Relaxed surfaces of Te2Cu2Co7Fe (P-3m1)

Miller indices refer to the conventional cell with roughly a = 4.0 Å, c = 25.7 Å. A slab's termination, or an adsorbate's site, needn't be the most stable one. Unless it was free, the lattice is the bulk crystal's, which may come from another functional.

A (0001) slab (14 Co, 4 Cu, 2 Fe and 4 Te atoms, net moment 34.1 μB), relaxed in r2SCAN:
24
Lattice="4.0346 0 0 -2.0173 3.4941 0 0 0 36.6145" pbc="T T F"
Te 2.017 1.165 7.131
Cu 0 0 8.191
Co 0 2.329 9.115
Co 2.017 1.165 9.858
Co 0 0 10.681
Fe 0 2.329 11.48
Co 2.017 1.165 12.273
Co 0 0 13.076
Co 0 2.329 13.872
Co 2.017 1.165 14.66
Cu 0 0 15.566
Te 0 2.329 16.621
Te 2.017 1.165 19.994
Cu 0 0 21.048
Co 0 2.329 21.955
Co 2.017 1.165 22.743
Co 0 0 23.539
Co 0 2.329 24.342
Fe 2.017 1.165 25.135
Co 0 0 25.933
Co 0 2.329 26.756
Co 2.017 1.165 27.499
Cu 0 0 28.424
Te 0 2.329 29.484

A (0001) slab (14 Co, 4 Cu, 2 Fe and 4 Te atoms, net moment 34.1 μB), relaxed in r2SCAN:
24
Lattice="4.0346 0 0 -2.0173 3.4941 0 0 0 36.6327" pbc="T T F"
Te 2.017 1.165 7.139
Cu 0 0 8.193
Co 0 2.329 9.093
Co 2.017 1.165 9.882
Co 0 0 10.683
Co 0 2.329 11.482
Fe 2.017 1.165 12.274
Co 0 0 13.076
Co 0 2.329 13.896
Co 2.017 1.165 14.638
Cu 0 0 15.568
Te 0 2.329 16.626
Te 2.017 1.165 20.007
Cu 0 0 21.064
Co 0 2.329 21.995
Co 2.017 1.165 22.736
Co 0 0 23.556
Fe 0 2.329 24.358
Co 2.017 1.165 25.151
Co 0 0 25.95
Co 0 2.329 26.75
Co 2.017 1.165 27.539
Cu 0 0 28.439
Te 0 2.329 29.494
